Relaxed structures from a DFT study of these cases:
- a Ga vacancy near the interface of amorphous SiO2 on amorphous InGaZnO4
- a Ga vacancy with added 2 H near the interface of amorphous SiO2 on amorphous InGaZnO4

They can include metastable forms and reference structures, such as a clean host or a free molecule. Learned potentials proposed many of the starting structures, and made any amorphous part.

A periodic cell (Ga19H2In20O150Si35Zn20, charge +1), relaxed in r2SCAN:
246
Lattice="11 0 0 0 11 0 0 0 26.3236" pbc="T T T"
O 4.285 7.436 0.008
O 6.899 4.623 0.056
Si 9.339 10.052 0.081
O 9.92 0.506 0.264
O 7.676 10.043 0.253
O 6.849 1.989 0.512
Zn 9.011 2.104 0.455
O 4.687 3.777 0.637
Zn 0.472 5.885 0.562
O 1.503 7.617 0.571
Ga 6.331 0.244 0.711
O 2.076 2.609 0.746
In 5.404 5.888 0.957
O 9.584 6.028 1.069
O 6.771 7.452 1.062
O 3.023 10.622 1.086
O 9.942 9.019 1.198
Zn 2.978 3.989 1.939
O 9.215 3.141 2.08
In 8.644 7.536 2.059
Ga 0.638 8.723 2.065
In 1.964 1.085 2.207
O 1.063 4.893 2.254
O 5.839 10.94 2.443
Zn 4.125 9.635 2.547
O 4.218 5.506 2.682
O 0.654 10.546 2.832
Ga 10.73 3.727 2.875
O 2.255 8.507 3.041
Zn 7.847 2.508 3.184
O 3.215 2.598 3.334
O 6.033 2.953 3.26
O 10.597 7.581 3.276
O 0.601 2.237 3.549
Zn 3.48 7.108 3.685
O 7.997 8.658 3.717
O 3.29 10.982 3.725
Ga 5.455 4.6 3.805
O 6.925 5.74 3.783
Zn 7.222 10.385 3.783
Zn 0.639 6.091 3.937
O 4.911 8.423 3.932
In 4.935 1.312 3.96
O 8.478 0.91 4.158
Ga 1.827 9.913 4.332
O 10.171 4.676 4.47
In 10.564 0.718 4.603
Zn 6.539 7.522 4.587
Ga 2.389 2.286 5.003
O 2.263 6.301 4.986
In 9.653 8.417 5.113
O 6.127 0.075 5.306
In 8.232 5.078 5.335
O 0.116 9.808 5.295
O 4.722 4.773 5.489
O 1.583 0.76 5.609
O 4.128 2.034 5.819
O 7.194 3.36 5.785
O 2.688 9.087 5.807
Zn 4.785 9.466 5.752
O 1.692 3.722 5.926
O 8.298 7.032 5.951
Zn 10.8 3.68 6.114
Ga 3.014 4.964 6.241
In 7.758 1.315 6.253
O 9.942 1.963 6.264
O 0.03 7.142 6.305
Ga 1.828 7.593 6.489
O 5.875 7.97 6.519
O 8.563 9.652 6.669
Ga 5.581 3.705 6.856
O 9.467 4.854 7.294
In 1.955 10.527 7.319
Ga 4.459 1.131 7.41
O 2.987 6.424 7.429
Ga 7.474 8.319 7.409
O 4.279 10.314 7.531
O 6.056 2.013 7.691
Zn 4.962 6.752 7.732
O 3.77 3.916 7.767
O 6.239 5.231 7.798
Ga 10.098 6.624 7.78
Zn 10.527 1.713 8.156
O 1.585 8.562 8.238
O 8.532 1.063 8.297
Zn 9.396 10.238 8.276
O 2.829 1.246 8.391
O 0.249 10.927 8.467
O 9.037 4.365 8.627
O 8.635 7.34 8.604
Ga 2.473 3.029 8.674
O 0.636 3.251 8.697
O 0.302 6.091 9.058
O 6.878 9.235 9.06
Ga 7.248 4.966 9.281
Ga 7.152 1.411 9.43
O 4.429 7.735 9.361
In 2.308 6.904 9.458
In 4.862 9.789 9.554
Ga 10.778 4.47 9.846
Zn 0.591 9.27 9.776
O 5.514 0.763 9.968
O 6.818 3.282 10.039
O 9.706 9.684 10.226
O 3.082 2.833 10.502
In 8.037 8.246 10.504
Zn 4.991 2.592 10.55
O 3.59 5.633 10.556
O 6.743 6.243 10.583
O 3.111 10.095 10.784
Ga 4.976 6.757 10.923
In 2.291 0.913 11.018
O 8.209 1.047 11.104
O 0.329 1.39 11.054
O 9.515 3.968 11.128
O 1.393 8.017 11.088
Ga 9.932 0.271 11.237
O 0.914 4.887 11.342
H 8.95 5.966 11.614
Zn 2.768 4.368 11.693
O 9.229 6.895 11.696
In 7.883 2.995 11.961
O 4.787 8.225 12.037
H 6.959 5.344 12.333
O 5.69 2.484 12.394
In 0.364 6.743 12.414
O 7.457 9.135 12.405
Zn 10.875 3.74 12.562
In 2.801 8.874 12.63
O 3.317 1.216 12.935
Zn 7.773 0.106 12.963
O 7.339 4.734 12.991
O 9.772 10.708 13.005
O 4.549 5.475 13.227
O 5.816 0.02 13.327
Si 4.923 1.387 13.368
Ga 5.804 8.965 13.421
O 1.322 10.107 13.437
O 2.276 6.883 13.474
Zn 8.57 7.804 13.495
O 2.385 4.204 13.646
O 10.442 8.233 13.622
O 10.428 5.366 13.671
O 8.398 1.977 13.794
Si 10.812 9.789 13.897
O 0.068 2.456 13.961
Si 3.15 5.64 14.043
In 5.741 4.08 14.264
O 6.812 7.678 14.432
In 2.21 2.273 14.454
O 4.173 9.167 14.457
O 4.746 2.284 14.721
Si 9.633 2.399 14.795
Si 9.894 5.32 15.187
O 9.24 3.859 15.386
O 8.769 6.48 15.447
O 10.383 10.019 15.452
O 3.446 5.676 15.628
O 6.408 5.245 15.733
Si 7.138 6.647 15.685
Si 4.203 9.69 16.016
O 9.854 1.469 16.076
O 5.518 10.62 16.149
O 0.156 5.526 16.165
O 1.942 2.012 16.38
O 2.897 10.56 16.411
O 8 10.749 16.506
Si 9.607 10.942 16.526
O 4.458 3.72 17.083
Si 3.668 5.128 17.144
O 6.792 7.396 17.074
O 4.378 8.48 17.061
Si 6.603 0.204 17.189
Si 2.577 0.885 17.33
O 6.394 1.819 17.325
Si 0.647 5.44 17.693
O 2.185 4.918 17.762
Si 5.391 7.518 17.887
Si 5.066 2.515 17.979
O 4.565 6.136 18.031
O 10.149 10.655 18.009
O 3.945 1.355 18.063
O 0.593 6.945 18.298
O 1.538 0.571 18.517
O 10.65 4.475 18.52
O 6.462 10.581 18.673
Si 0.022 0.529 19.059
O 10.282 1.96 19.177
O 5.833 8.117 19.329
O 5.437 3.086 19.45
O 2.628 8.137 19.554
Si 1.235 7.32 19.725
Si 10.416 3.455 19.753
Si 5.917 9.658 19.875
O 4.383 9.989 20.291
O 3.15 3.786 20.536
O 1.549 5.944 20.493
O 0.064 10.857 20.517
O 9.115 3.891 20.633
O 0.239 8.242 20.6
O 0.678 3.485 20.747
Si 4.744 3.785 20.728
Si 3.358 8.863 20.817
O 5.168 5.342 20.869
Si 1.843 4.504 21.135
O 6.799 9.882 21.196
Si 0.614 9.62 21.386
O 4.056 7.696 21.715
O 2.212 9.636 21.653
O 5.08 2.987 22.087
Si 5.006 6.432 22.052
Si 8.86 3.923 22.233
O 6.496 6.951 22.31
O 7.636 2.957 22.622
O 1.966 4.78 22.725
O 8.545 5.407 22.825
O 8.919 8.015 22.762
O 10.935 9.678 22.833
Si 6.869 10.36 22.757
O 6.146 0.792 22.994
O 10.228 3.5 22.979
Si 6.195 2.395 23.087
Si 7.866 6.854 23.117
O 8.458 10.604 23.052
O 4.397 5.652 23.369
Si 9.472 9.401 23.409
O 6.289 9.235 23.732
Si 2.939 5.184 23.943
Si 10.613 3.556 24.545
O 5.839 2.878 24.602
O 7.598 6.863 24.732
O 0.775 2.462 24.796
O 2.404 6.491 24.772
O 2.988 3.841 24.876
O 9.605 9.269 25.01
O 3.012 1.044 25.16
O 10.93 5.046 25.153
O 2.833 9.248 25.187
O 9.178 3.271 25.296
Si 2.258 2.485 25.451
In 6.328 8.5 25.609
In 8.718 5.345 25.688
Si 2.743 7.718 25.798
Si 3.453 10.619 25.848
O 5.092 10.453 25.916
Si 6.011 3.266 26.166

A periodic cell (Ga19H2In20O150Si35Zn20, charge +1), relaxed in r2SCAN:
246
Lattice="11 0 0 0 11 0 0 0 26.3236" pbc="T T T"
O 6.903 4.629 0.033
O 4.301 7.437 0.01
Si 9.355 10.049 0.07
O 9.943 0.502 0.233
O 7.693 10.047 0.251
Zn 9.054 2.102 0.468
O 6.885 2.004 0.555
Zn 0.485 5.909 0.559
O 1.52 7.637 0.571
Ga 6.363 0.256 0.72
O 4.709 3.776 0.663
O 2.086 2.618 0.755
In 5.429 5.894 0.965
O 9.596 6.05 1.061
O 6.779 7.469 1.087
O 3.052 10.63 1.091
O 9.963 9.03 1.195
Zn 3.011 4.011 1.937
O 9.266 3.164 2.072
In 8.66 7.551 2.07
Ga 0.662 8.75 2.067
In 2 1.102 2.213
O 1.1 4.923 2.247
Zn 4.16 9.658 2.548
O 5.876 10.964 2.453
O 4.259 5.529 2.699
O 0.681 10.574 2.83
Ga 10.774 3.755 2.875
O 2.279 8.531 3.041
Zn 7.885 2.541 3.16
O 3.247 2.62 3.316
O 6.083 3.002 3.287
O 10.623 7.604 3.276
O 0.644 2.273 3.559
O 3.333 0.003 3.726
Zn 3.516 7.141 3.686
O 8.035 8.699 3.722
Ga 5.513 4.652 3.83
O 6.991 5.785 3.772
Zn 7.269 10.429 3.8
In 4.971 1.352 3.944
Zn 0.685 6.127 3.923
O 4.949 8.452 3.93
O 8.519 0.962 4.164
Ga 1.858 9.942 4.333
O 10.217 4.717 4.465
In 10.601 0.756 4.615
Zn 6.582 7.56 4.596
Ga 2.414 2.329 4.99
O 2.295 6.339 4.985
In 9.691 8.44 5.118
O 6.175 0.138 5.31
In 8.293 5.128 5.335
O 0.149 9.839 5.293
O 4.804 4.878 5.519
O 1.624 0.793 5.593
Zn 4.815 9.508 5.724
O 4.168 2.112 5.773
O 7.232 3.444 5.833
O 2.72 9.115 5.801
O 1.743 3.766 5.937
O 8.317 7.074 5.959
Zn 10.85 3.758 6.123
O 9.978 2.041 6.247
Ga 3.068 5.02 6.229
In 7.794 1.393 6.255
O 0.048 7.153 6.322
Ga 1.843 7.637 6.499
O 5.907 8.026 6.519
O 8.643 9.67 6.68
Ga 5.651 3.81 6.915
O 9.5 4.903 7.333
In 2.027 10.578 7.316
Ga 4.497 1.221 7.352
O 3.008 6.469 7.434
Ga 7.501 8.386 7.416
O 4.314 10.4 7.466
O 6.094 2.073 7.711
O 3.836 3.993 7.745
Zn 4.981 6.806 7.722
Ga 10.123 6.674 7.821
O 6.275 5.311 7.91
Zn 10.571 1.802 8.124
O 1.583 8.597 8.215
Zn 9.566 10.291 8.215
O 8.579 1.098 8.283
O 2.887 1.354 8.324
O 0.345 0.057 8.445
O 8.623 7.356 8.628
Ga 2.532 3.121 8.651
O 0.689 3.318 8.716
O 9.071 4.405 8.668
O 6.908 9.334 9.025
O 0.299 6.141 9.12
O 4.466 7.82 9.336
Ga 7.186 1.416 9.417
Ga 7.291 5.034 9.386
In 2.299 6.953 9.462
In 4.849 9.867 9.482
Ga 10.812 4.489 9.891
Zn 0.925 9.479 9.873
O 5.548 0.788 10.002
O 6.875 3.311 10.077
O 9.887 9.741 10.169
In 8.183 8.435 10.444
O 2.876 10.149 10.397
O 3.161 2.918 10.466
O 3.61 5.684 10.51
Zn 5.053 2.631 10.604
O 6.735 6.306 10.741
In 2.387 1.009 10.937
Ga 4.938 6.863 10.889
O 8.271 1.022 11.091
O 0.405 1.462 11.122
Ga 10.024 0.318 11.206
O 9.502 4.1 11.199
O 1.48 8.017 11.157
H 9.221 5.938 11.341
O 0.943 4.916 11.37
O 9.25 6.878 11.649
Zn 2.838 4.412 11.705
In 7.921 2.964 11.975
O 4.559 8.214 12.11
O 7.331 8.946 12.292
O 5.806 2.427 12.414
In 0.314 6.779 12.425
Zn 10.988 3.829 12.68
Zn 7.533 6.712 12.726
O 3.473 1.18 12.806
O 9.787 10.56 12.91
Zn 7.81 10.924 12.884
In 2.587 8.687 12.959
O 7.401 4.692 13.192
O 4.379 5.064 13.226
O 5.874 10.895 13.304
Si 5.025 1.304 13.351
Ga 5.708 8.944 13.383
O 2.241 6.588 13.485
O 0.447 8.515 13.618
O 2.165 3.912 13.658
O 10.36 5.465 13.724
O 1.357 10.823 13.684
O 8.278 1.894 13.82
O 10.87 2.415 13.942
H 8.042 4.552 13.918
Si 10.956 10.02 13.939
Si 2.993 5.293 14.077
In 1.939 1.803 14.273
O 6.566 7.449 14.289
In 5.664 3.923 14.412
O 4.042 9.165 14.5
O 4.92 2.055 14.773
Si 9.485 2.389 14.803
Si 9.828 5.376 15.24
O 9.095 3.909 15.281
O 10.294 10.078 15.419
O 8.683 6.494 15.518
O 3.372 5.458 15.631
Si 7.046 6.627 15.651
O 6.398 5.18 15.766
O 9.723 1.52 16.13
Si 4.08 9.663 16.075
O 0.087 5.449 16.222
O 5.434 10.526 16.2
O 2.027 2.037 16.251
O 2.787 10.543 16.459
O 7.926 10.704 16.487
Si 9.516 10.963 16.527
O 6.623 7.459 16.965
O 4.466 3.646 17.123
O 4.192 8.432 17.102
Si 6.541 0.131 17.204
Si 3.607 5.009 17.169
Si 2.515 0.934 17.298
O 6.352 1.74 17.377
Si 0.607 5.365 17.742
O 2.133 4.812 17.813
Si 5.266 7.484 17.863
Si 5.033 2.437 18.034
O 4.492 6.074 18.002
O 10.074 10.662 18.002
O 3.879 1.311 18.098
O 0.578 6.88 18.32
O 1.418 0.714 18.454
O 10.589 4.425 18.567
O 6.446 10.502 18.686
Si 10.942 0.541 19.055
O 10.145 1.931 19.269
O 5.76 8.05 19.305
O 5.402 3.009 19.504
O 2.605 8.078 19.578
Si 1.212 7.265 19.748
Si 10.351 3.427 19.816
Si 5.881 9.582 19.876
O 4.354 9.943 20.294
O 1.519 5.889 20.519
O 0.068 10.808 20.476
O 3.117 3.724 20.583
O 0.212 8.194 20.611
O 9.073 3.918 20.698
O 0.64 3.437 20.777
Si 4.712 3.739 20.766
Si 3.334 8.819 20.832
O 5.125 5.303 20.868
Si 1.81 4.453 21.17
O 6.764 9.798 21.199
Si 0.592 9.584 21.373
O 4.048 7.665 21.731
O 2.186 9.593 21.661
O 5.066 2.976 22.139
Si 4.993 6.395 22.054
Si 8.836 3.904 22.299
O 6.494 6.895 22.3
O 7.627 2.914 22.673
O 1.945 4.754 22.756
O 8.904 7.979 22.77
O 10.902 9.669 22.812
Si 6.833 10.312 22.75
O 8.518 5.37 22.939
O 6.116 0.751 22.973
O 10.224 3.483 23.004
O 8.421 10.564 23.046
Si 6.179 2.351 23.118
Si 7.838 6.838 23.15
O 4.391 5.625 23.376
Si 9.45 9.375 23.404
O 6.253 9.194 23.733
Si 2.932 5.179 23.958
O 5.832 2.807 24.643
Si 10.628 3.558 24.565
O 0.79 2.463 24.805
O 2.413 6.502 24.772
O 7.572 6.881 24.761
O 2.999 3.848 24.903
O 9.604 9.253 25.003
O 3.028 1.052 25.167
O 10.95 5.052 25.158
O 2.862 9.258 25.189
O 9.196 3.28 25.321
Si 2.27 2.488 25.465
In 6.322 8.509 25.63
In 8.729 5.356 25.684
Si 2.761 7.728 25.799
O 5.119 10.474 25.922
Si 3.477 10.63 25.853
Si 6.027 3.259 26.187

A periodic cell (Ga19H2In20O150Si35Zn20, charge +1), relaxed in r2SCAN:
246
Lattice="11 0 0 0 11 0 0 0 26.3236" pbc="T T T"
O 6.904 4.634 0.018
O 4.31 7.443 0.001
Si 9.359 10.06 0.072
O 9.943 0.516 0.229
O 7.699 10.054 0.262
Zn 9.057 2.115 0.485
O 6.893 2.014 0.551
Zn 0.49 5.921 0.562
O 1.532 7.644 0.572
Ga 6.371 0.268 0.722
O 4.715 3.78 0.662
O 2.091 2.631 0.763
In 5.436 5.9 0.953
O 9.601 6.062 1.063
O 6.786 7.475 1.086
O 3.063 10.644 1.097
O 9.978 9.044 1.194
Zn 3.019 4.027 1.94
O 9.279 3.178 2.088
In 8.667 7.567 2.068
Ga 0.674 8.769 2.07
In 2.015 1.118 2.224
O 1.106 4.938 2.254
O 5.888 10.985 2.457
Zn 4.176 9.677 2.552
O 4.27 5.546 2.692
O 0.694 10.594 2.837
Ga 10.787 3.769 2.89
O 2.292 8.552 3.043
Zn 7.902 2.565 3.19
O 3.257 2.642 3.325
O 6.098 3.025 3.284
O 10.634 7.62 3.272
O 0.662 2.294 3.581
O 3.351 0.022 3.731
Zn 3.53 7.159 3.679
O 8.049 8.727 3.711
Ga 5.531 4.678 3.82
O 7.012 5.802 3.768
Zn 7.286 10.456 3.802
In 4.984 1.377 3.945
Zn 0.692 6.146 3.926
O 4.966 8.466 3.929
O 8.543 0.983 4.179
Ga 1.875 9.964 4.34
O 10.232 4.732 4.486
In 10.623 0.776 4.638
Zn 6.603 7.581 4.597
Ga 2.428 2.354 5.003
O 2.309 6.352 4.976
In 9.702 8.462 5.109
O 6.189 0.167 5.308
In 8.306 5.152 5.346
O 0.165 9.853 5.296
O 4.829 4.909 5.512
O 1.65 0.808 5.601
Zn 4.827 9.53 5.716
O 4.194 2.155 5.775
O 7.261 3.458 5.828
O 2.738 9.132 5.802
O 8.325 7.099 5.934
O 1.766 3.783 5.978
Zn 10.867 3.788 6.141
Ga 3.093 5.053 6.227
In 7.815 1.4 6.266
O 9.998 2.072 6.264
O 0.054 7.152 6.306
Ga 1.849 7.654 6.485
O 5.922 8.057 6.523
O 8.642 9.725 6.654
Ga 5.675 3.831 6.9
In 2.064 10.597 7.336
Ga 4.516 1.262 7.354
O 9.506 4.929 7.428
O 3.029 6.506 7.425
Ga 7.508 8.443 7.418
O 4.336 10.442 7.45
O 6.118 2.104 7.72
O 3.875 4.039 7.748
Zn 5.003 6.825 7.721
Ga 10.137 6.723 7.829
O 6.307 5.325 7.901
Zn 10.597 1.83 8.137
O 1.56 8.614 8.187
Zn 9.579 10.312 8.201
O 8.599 1.127 8.3
O 2.899 1.415 8.309
O 0.357 0.083 8.42
Ga 2.555 3.181 8.636
O 8.63 7.414 8.585
O 0.712 3.348 8.76
O 9.097 4.468 8.785
O 6.938 9.377 9.035
O 0.338 6.194 9.111
O 4.487 7.851 9.332
Ga 7.195 1.413 9.425
Ga 7.266 5.065 9.412
In 2.317 7.039 9.458
In 4.885 9.895 9.462
Ga 10.85 4.571 9.898
Zn 0.927 9.511 9.856
O 5.538 0.833 9.996
O 6.926 3.326 10.136
O 9.901 9.714 10.128
O 2.866 10.209 10.21
O 3.155 2.96 10.471
O 3.586 5.716 10.464
In 8.197 8.407 10.468
Zn 5.056 2.662 10.62
O 6.682 6.284 10.747
In 2.384 1.03 10.859
Ga 4.919 6.88 10.89
O 8.238 0.945 11.108
O 0.357 1.356 11.096
H 10.407 2.606 11.117
Ga 9.975 0.198 11.237
O 9.826 3.438 11.187
O 1.479 8.082 11.182
O 0.883 4.988 11.41
O 9.202 6.926 11.555
Zn 2.805 4.482 11.675
In 7.91 2.85 12.026
O 4.484 8.181 12.131
O 7.234 9.065 12.231
In 0.121 6.874 12.316
O 5.768 2.402 12.446
Zn 7.686 6.578 12.662
O 3.407 1.153 12.757
Zn 0.176 3.959 12.938
O 9.763 10.492 12.945
Zn 7.749 10.879 12.919
In 2.536 8.586 13.06
O 7.439 4.585 13.168
O 4.292 5.013 13.191
Ga 5.695 8.897 13.346
Si 4.943 1.27 13.35
O 5.788 10.88 13.354
O 2.146 6.522 13.48
O 2.099 3.873 13.699
O 10.278 5.511 13.724
O 0.405 8.457 13.688
O 1.339 10.757 13.724
O 8.264 1.815 13.87
H 8.039 4.442 13.934
O 10.861 2.36 13.956
Si 10.932 9.97 13.983
Si 2.932 5.265 14.084
O 6.614 7.367 14.169
In 1.935 1.72 14.303
In 5.606 3.885 14.361
O 4.035 9.088 14.539
O 4.766 2.05 14.755
Si 9.483 2.344 14.826
O 9.089 3.877 15.265
Si 9.789 5.367 15.253
O 10.277 10.057 15.463
O 3.363 5.439 15.621
O 8.646 6.461 15.579
Si 7.006 6.593 15.585
O 6.365 5.14 15.698
Si 4.06 9.645 16.09
O 9.716 1.503 16.172
O 0.068 5.418 16.214
O 5.415 10.504 16.214
O 1.98 2.031 16.274
O 2.771 10.552 16.433
O 7.907 10.692 16.496
Si 9.497 10.945 16.563
O 6.529 7.46 16.856
O 4.444 3.632 17.127
Si 6.522 0.119 17.207
Si 3.591 4.995 17.165
O 4.133 8.449 17.161
Si 2.489 0.922 17.306
O 6.324 1.73 17.359
Si 0.586 5.349 17.738
O 2.116 4.808 17.806
Si 5.237 7.48 17.842
Si 5.011 2.422 18.033
O 4.478 6.063 17.99
O 10.038 10.64 18.043
O 3.854 1.3 18.105
O 0.548 6.865 18.314
O 1.399 0.672 18.463
O 10.579 4.404 18.568
O 6.439 10.508 18.696
Si 10.925 0.522 19.077
O 10.137 1.918 19.283
O 5.793 8.032 19.268
O 5.39 2.989 19.502
O 2.584 8.049 19.573
Si 1.183 7.252 19.743
Si 10.348 3.415 19.825
Si 5.881 9.559 19.866
O 4.348 9.902 20.272
O 1.479 5.878 20.52
O 0.062 10.808 20.506
O 3.116 3.741 20.581
O 0.194 8.194 20.603
O 9.074 3.915 20.707
O 0.643 3.42 20.781
Si 4.712 3.728 20.765
Si 3.325 8.789 20.819
O 5.152 5.284 20.868
Si 1.801 4.449 21.173
O 6.753 9.777 21.196
Si 0.59 9.57 21.381
O 4.046 7.636 21.713
O 2.186 9.568 21.655
O 5.059 2.959 22.137
Si 5.002 6.379 22.05
Si 8.834 3.9 22.307
O 6.494 6.896 22.303
O 7.623 2.911 22.676
Si 6.837 10.304 22.742
O 1.942 4.755 22.758
O 8.908 7.971 22.772
O 10.913 9.648 22.827
O 8.513 5.366 22.947
O 6.121 0.743 22.967
O 10.223 3.483 23.012
O 8.428 10.557 23.024
Si 6.176 2.342 23.117
Si 7.838 6.835 23.154
O 4.395 5.613 23.371
Si 9.451 9.37 23.404
O 6.263 9.193 23.735
Si 2.932 5.184 23.957
O 5.826 2.8 24.642
Si 10.632 3.563 24.573
O 0.794 2.469 24.813
O 2.42 6.515 24.763
O 7.573 6.885 24.765
O 2.998 3.859 24.91
O 9.593 9.26 25.005
O 3.034 1.063 25.174
O 10.956 5.059 25.161
O 2.868 9.27 25.194
O 9.202 3.288 25.333
Si 2.273 2.498 25.472
In 6.33 8.518 25.634
In 8.735 5.364 25.688
Si 2.768 7.737 25.796
O 5.126 10.483 25.924
Si 3.485 10.64 25.858
Si 6.03 3.261 26.182

A periodic cell (Ga19H2In20O150Si35Zn20, charge +1), relaxed in r2SCAN:
246
Lattice="11 0 0 0 11 0 0 0 26.3236" pbc="T T T"
O 6.905 4.634 0.038
Si 9.355 10.059 0.068
O 9.939 0.516 0.215
O 7.695 10.054 0.261
Zn 9.055 2.116 0.47
Zn 0.491 5.925 0.543
O 6.888 2.015 0.551
O 1.532 7.647 0.567
Ga 6.368 0.269 0.715
O 2.076 2.633 0.75
O 4.705 3.785 0.651
In 5.434 5.905 0.949
O 9.606 6.067 1.06
O 6.79 7.476 1.082
O 3.058 10.645 1.09
O 9.978 9.049 1.193
Zn 3.022 4.03 1.924
O 9.285 3.182 2.072
In 8.67 7.569 2.071
Ga 0.677 8.775 2.065
In 2.015 1.124 2.214
O 1.114 4.945 2.237
Zn 4.178 9.684 2.546
O 5.892 10.988 2.453
O 4.278 5.552 2.691
O 0.696 10.601 2.831
Ga 10.793 3.776 2.871
O 2.296 8.558 3.039
Zn 7.911 2.576 3.184
O 3.26 2.646 3.308
O 6.106 3.038 3.273
O 10.64 7.627 3.272
O 0.665 2.304 3.571
O 3.356 0.031 3.723
Zn 3.539 7.166 3.674
O 8.058 8.735 3.714
Ga 5.544 4.69 3.818
O 7.024 5.818 3.766
Zn 7.295 10.466 3.798
In 4.993 1.387 3.929
Zn 0.709 6.153 3.909
O 4.972 8.475 3.925
O 8.551 0.993 4.175
Ga 1.883 9.972 4.334
O 10.242 4.744 4.468
In 10.63 0.783 4.629
Zn 6.611 7.592 4.597
Ga 2.44 2.363 4.992
O 2.317 6.363 4.972
In 9.716 8.471 5.112
O 6.199 0.181 5.302
In 8.323 5.168 5.341
O 0.178 9.862 5.292
O 4.838 4.923 5.509
O 1.657 0.822 5.595
Zn 4.842 9.539 5.707
O 4.207 2.17 5.755
O 7.276 3.474 5.811
O 2.749 9.148 5.799
O 8.342 7.109 5.942
O 1.778 3.795 5.963
Zn 10.88 3.795 6.112
Ga 3.102 5.061 6.226
In 7.825 1.416 6.264
O 10.01 2.085 6.255
O 0.07 7.162 6.315
Ga 1.862 7.67 6.476
O 5.942 8.069 6.519
O 8.67 9.728 6.665
Ga 5.689 3.845 6.892
Ga 4.545 1.269 7.327
In 2.08 10.619 7.333
O 9.538 4.938 7.423
O 3.042 6.522 7.418
Ga 7.532 8.445 7.419
O 4.359 10.449 7.436
O 6.138 2.122 7.7
O 3.887 4.051 7.748
Zn 5.017 6.84 7.713
Ga 10.161 6.731 7.837
O 6.323 5.341 7.887
Zn 10.615 1.841 8.117
O 1.568 8.635 8.188
Zn 9.596 10.322 8.219
O 8.623 1.138 8.296
O 2.936 1.42 8.285
O 0.376 0.101 8.432
Ga 2.587 3.169 8.647
O 8.654 7.415 8.597
O 0.744 3.34 8.771
O 9.121 4.471 8.774
O 6.965 9.379 9.029
O 0.35 6.202 9.138
O 4.487 7.884 9.318
Ga 7.242 1.438 9.442
Ga 7.285 5.075 9.397
In 2.331 7.064 9.442
In 4.919 9.921 9.443
Ga 10.873 4.561 9.889
Zn 0.965 9.552 9.864
O 5.58 0.845 9.978
O 6.958 3.339 10.114
O 9.928 9.724 10.151
O 2.901 10.239 10.219
O 3.595 5.734 10.442
O 3.179 2.955 10.488
In 8.217 8.414 10.475
Zn 5.091 2.669 10.597
O 6.686 6.34 10.691
Ga 4.919 6.911 10.866
In 2.438 1.031 10.955
O 8.281 0.979 11.129
H 10.458 2.577 11.092
O 0.406 1.333 11.182
O 9.883 3.414 11.16
O 1.507 8.092 11.185
Ga 9.999 0.193 11.286
O 0.89 4.99 11.438
O 9.196 6.926 11.609
Zn 2.861 4.502 11.678
In 7.952 2.9 12.045
O 4.485 8.153 12.162
O 7.202 9.099 12.19
In 0.133 6.865 12.262
O 5.798 2.392 12.404
Zn 7.561 6.574 12.611
O 3.423 1.174 12.868
Zn 0.245 3.87 12.9
Zn 7.739 10.907 12.918
O 9.749 10.454 12.978
O 7.6 4.654 13.081
In 2.545 8.514 13.098
O 4.295 4.977 13.184
Si 4.988 1.322 13.403
H 9.101 5.068 13.357
Ga 5.693 8.931 13.351
O 5.79 10.898 13.384
O 2.115 6.446 13.482
O 2.096 3.824 13.72
O 10.024 5.33 13.746
O 0.397 8.391 13.681
O 1.298 10.713 13.789
O 8.25 1.802 13.894
O 10.827 2.375 13.998
Si 10.903 9.897 14.015
Si 2.948 5.204 14.099
In 5.854 3.948 14.218
O 6.64 7.433 14.185
In 1.883 1.675 14.354
O 4.025 9.08 14.553
O 4.944 2.161 14.769
Si 9.455 2.292 14.883
Si 9.658 5.241 15.405
O 9.067 3.749 15.519
O 10.23 9.891 15.492
O 3.338 5.435 15.631
Si 6.96 6.628 15.602
O 6.239 5.219 15.698
O 8.593 6.406 15.67
O 9.78 1.359 16.144
Si 4.049 9.654 16.1
O 0.053 5.421 16.166
O 5.402 10.517 16.216
O 2.005 2.054 16.306
O 2.761 10.572 16.422
O 7.895 10.646 16.529
Si 9.492 10.831 16.581
O 6.503 7.51 16.872
Si 6.512 0.109 17.224
O 4.433 3.628 17.191
Si 3.593 4.989 17.167
O 4.107 8.475 17.188
Si 2.497 0.926 17.328
O 6.334 1.717 17.392
Si 0.582 5.35 17.706
O 2.104 4.814 17.795
Si 5.21 7.495 17.858
O 4.457 6.077 17.993
O 3.863 1.279 18.128
Si 5.017 2.41 18.059
O 10.046 10.574 18.067
O 0.528 6.866 18.283
O 1.395 0.653 18.466
O 10.565 4.401 18.526
O 6.411 10.49 18.707
Si 10.918 0.505 19.074
O 10.132 1.909 19.239
O 5.765 8.023 19.294
O 5.398 2.955 19.539
O 2.561 8.044 19.564
Si 1.152 7.256 19.719
Si 10.342 3.407 19.786
Si 5.858 9.552 19.884
O 4.326 9.894 20.292
O 1.431 5.883 20.506
O 0.054 10.828 20.521
O 3.11 3.768 20.563
O 0.163 8.209 20.569
O 0.636 3.416 20.744
O 9.069 3.901 20.673
Si 4.703 3.72 20.774
Si 3.3 8.772 20.818
O 5.169 5.27 20.875
Si 1.783 4.457 21.152
O 6.738 9.781 21.206
Si 0.568 9.569 21.374
O 4.015 7.611 21.704
O 2.162 9.546 21.658
Si 4.99 6.371 22.046
O 5.016 2.956 22.158
Si 8.819 3.899 22.273
O 6.472 6.913 22.306
O 7.598 2.92 22.642
O 1.927 4.761 22.739
O 8.889 7.973 22.766
O 10.896 9.636 22.823
Si 6.826 10.31 22.75
O 8.5 5.37 22.898
O 6.112 0.749 22.976
O 10.204 3.483 22.99
O 8.416 10.559 23.033
Si 6.161 2.35 23.114
Si 7.825 6.83 23.14
O 4.383 5.606 23.367
Si 9.436 9.366 23.404
O 6.25 9.198 23.742
Si 2.917 5.181 23.944
O 5.835 2.814 24.642
Si 10.614 3.564 24.551
O 0.776 2.469 24.797
O 2.411 6.512 24.759
O 7.566 6.868 24.754
O 2.98 3.856 24.895
O 9.582 9.25 25.005
O 10.94 5.058 25.145
O 3.02 1.061 25.165
O 2.867 9.269 25.186
O 9.185 3.289 25.315
Si 2.255 2.495 25.459
In 6.331 8.515 25.632
In 8.73 5.364 25.692
Si 2.766 7.737 25.787
O 5.121 10.489 25.921
Si 3.479 10.642 25.851
Si 6.028 3.265 26.184
O 4.309 7.443 26.315
